Relaxed crystal structures

W27C26O (P-6m2), no spin, relaxed in r2SCAN:
{"group": "P-6m2", "cell": {"a": 8.735, "c": 8.51}, "sites": [["O", "1a", 0, 0, 0], ["C", "1c", "1/3", "2/3", 0], ["C", "1e", "2/3", "1/3", 0], ["C", "6l", 0.3319, -0.0008, 0], ["C", "2g", 0, 0, 0.3319], ["C", "2h", "1/3", "2/3", 0.3334], ["C", "2i", "2/3", "1/3", 0.3335], ["C", "12o", 0.333, -0.0009, 0.3329], ["W", "6n", 0.1125, 0.8875, 0.1695], ["W", "6n", 0.4443, 0.5557, 0.1666], ["W", "6n", 0.778, 0.222, 0.1666], ["W", "3k", 0.1112, 0.8888, 0.5], ["W", "3k", 0.4442, 0.5558, 0.5], ["W", "3k", 0.778, 0.222, 0.5]]}

Nb2Mo4C5 (C2/m), relaxed in r2SCAN:
{"group": "C2/m", "cell": {"a": 5.354, "b": 9.547, "c": 5.311, "beta": 109.13}, "sites": [["Nb", "4i", 0.2368, 0, 0.2646], ["Mo", "8j", 0.2692, 0.3163, 0.2634], ["C", "4g", 0, 0.1672, 0], ["C", "2c", 0, 0, 0.5], ["C", "4h", 0, 0.6604, 0.5]]}

Nb24C19O (P2), no spin, relaxed in r2SCAN:
{"group": "P2", "cell": {"a": 6.308, "b": 9.501, "c": 8.954, "beta": 90.15}, "sites": [["O", "1a", 0, 0.1626, 0], ["C", "1a", 0, 0.8378, 0], ["C", "1d", 0.5, 0.1647, 0.5], ["C", "1d", 0.5, 0.8344, 0.5], ["C", "2e", 0.2496, 0.3349, 0.7512], ["C", "2e", 0.25, 0.6645, 0.7498], ["C", "2e", 0.249, 0.0001, 0.2498], ["C", "2e", 0.2497, 0.3333, 0.2496], ["C", "2e", 0.2498, 0.6669, 0.2503], ["C", "1c", 0.5, 0.4989, 0], ["C", "1c", 0.5, 0.1653, 0], ["C", "1c", 0.5, 0.8333, 0], ["C", "1b", 0, 0.5001, 0.5], ["C", "1b", 0, 0.1669, 0.5], ["C", "1b", 0, 0.8334, 0.5], ["Nb", "2e", 0.2621, -0.0045, 0.0126], ["Nb", "2e", 0.7487, -0.0009, 0.5138], ["Nb", "2e", 0.5, 0.4994, 0.762], ["Nb", "2e", 0.0003, 0.4997, 0.2635], ["Nb", "2e", 0.2639, 0.3288, -0.0023], ["Nb", "2e", 0.2575, 0.6759, -0.0031], ["Nb", "2e", 0.7552, 0.3248, 0.4972], ["Nb", "2e", 0.7577, 0.6767, 0.4966], ["Nb", "2e", 0.5072, 0.8241, 0.7462], ["Nb", "2e", 0.5063, 0.1754, 0.7488], ["Nb", "2e", 0.0058, 0.8254, 0.2457], ["Nb", "2e", 0.0054, 0.175, 0.2568]]}

Nb7C6 (R-3), relaxed in r2SCAN:
{"group": "R-3", "cell": {"a": 8.358, "c": 7.807}, "sites": [["Nb", "3b", 0, 0, 0.5], ["Nb", "18f", 0.7523, 0.9558, 0.1779], ["C", "18f", 0.5245, 0.9063, 0.3347]]}

Ta4Nb3C6 (R3), relaxed in r2SCAN:
{"group": "R3", "cell": {"a": 8.334, "c": 7.757}, "sites": [["Ta", "3a", 0, 0, 0.5], ["Nb", "9b", 0.7543, 0.9563, 0.177], ["Ta", "9b", 0.2467, 0.0457, 0.8254], ["C", "9b", 0.5212, 0.9038, 0.3349], ["C", "9b", 0.474, 0.094, 0.6676]]}

Nb7Mo2C8 (C2/m), relaxed in r2SCAN:
{"group": "C2/m", "cell": {"a": 5.487, "b": 9.383, "c": 7.705, "beta": 89.52}, "sites": [["Mo", "4i", 0.3668, 0, 0.1709], ["Nb", "8j", 0.8233, 0.1745, 0.17], ["Nb", "2c", 0, 0, 0.5], ["Nb", "4h", 0, 0.3373, 0.5], ["C", "4g", 0, 0.3334, 0], ["C", "4i", 0.6772, 0, 0.3322], ["C", "8j", 0.6672, 0.3346, 0.328]]}

Nb4V3C6 (R3), relaxed in r2SCAN:
{"group": "R3", "cell": {"a": 8.141, "c": 7.601}, "sites": [["Nb", "3a", 0, 0, 0.5], ["V", "9b", 0.7476, 0.9601, 0.1878], ["Nb", "9b", 0.2472, 0.0419, 0.8252], ["C", "9b", 0.5343, 0.9161, 0.3391], ["C", "9b", 0.482, 0.097, 0.6637]]}

Nb9Mo2C9 (P-1), relaxed in r2SCAN:
{"group": "P-1", "cell": {"a": 5.463, "b": 7.065, "c": 6.979, "alpha": 107.42, "beta": 83.6, "gamma": 74.52}, "sites": [["Nb", "1e", 0.5, 0.5, 0], ["Nb", "2i", 0.1357, 0.94, 0.274], ["Nb", "2i", 0.3841, 0.8706, 0.8296], ["Nb", "2i", 0.0409, 0.3254, 0.0909], ["Nb", "2i", 0.6789, 0.7769, 0.359], ["Mo", "2i", 0.739, 0.3979, 0.5475], ["C", "1a", 0, 0, 0], ["C", "2i", 0.6399, 0.4553, 0.2783], ["C", "2i", 0.2745, 0.9086, 0.5465], ["C", "2i", 0.9104, 0.3629, 0.8149], ["C", "2i", 0.5475, 0.8187, 0.0927]]}

Nb9C8 (P63/mcm), relaxed in r2SCAN:
{"group": "P6_3/mcm", "cell": {"a": 5.471, "c": 15.607}, "sites": [["Nb", "12k", 0.3569, 0, 0.085], ["Nb", "2a", 0, 0, 0.25], ["Nb", "4c", "1/3", "2/3", 0.25], ["C", "4d", "1/3", "2/3", 0], ["C", "12k", 0.6707, 0, 0.1633]]}

Nb7C6 (R-3), relaxed in PBEsol:
{"group": "R-3", "cell": {"a": 8.297, "c": 7.745}, "sites": [["Nb", "3b", 0, 0, 0.5], ["Nb", "18f", 0.7527, 0.955, 0.1769], ["C", "18f", 0.5245, 0.9061, 0.3346]]}

Nb7C6 (C2/m), relaxed in r2SCAN:
{"group": "C2/m", "cell": {"a": 5.486, "b": 9.495, "c": 18.177, "beta": 95.63}, "sites": [["Nb", "4i", 0.3781, 0, 0.0754], ["Nb", "8j", 0.8485, 0.1768, 0.0723], ["Nb", "4i", 0.0509, 0, 0.2097], ["Nb", "8j", 0.5801, 0.1768, 0.2133], ["Nb", "4i", 0.8087, 0, 0.3583], ["Nb", "8j", 0.276, 0.1774, 0.3589], ["Nb", "2d", 0, 0.5, 0.5], ["Nb", "4h", 0, 0.1663, 0.5], ["C", "4g", 0, 0.3352, 0], ["C", "4i", 0.7148, 0, 0.1426], ["C", "8j", 0.7148, 0.3333, 0.1428], ["C", "8j", 0.4299, 0.3343, 0.285], ["C", "4i", 0.1467, 0, 0.4275], ["C", "8j", 0.1415, 0.3349, 0.4277]]}

Nb7C6 (R-3m), relaxed in r2SCAN:
{"group": "R-3m", "cell": {"a": 3.166, "c": 53.595}, "sites": [["Nb", "3a", 0, 0, 0], ["Nb", "6c", 0, 0, 0.3813], ["Nb", "6c", 0, 0, 0.7635], ["Nb", "6c", 0, 0, 0.1432], ["C", "6c", 0, 0, 0.691], ["C", "6c", 0, 0, 0.0724], ["C", "6c", 0, 0, 0.4548]]}
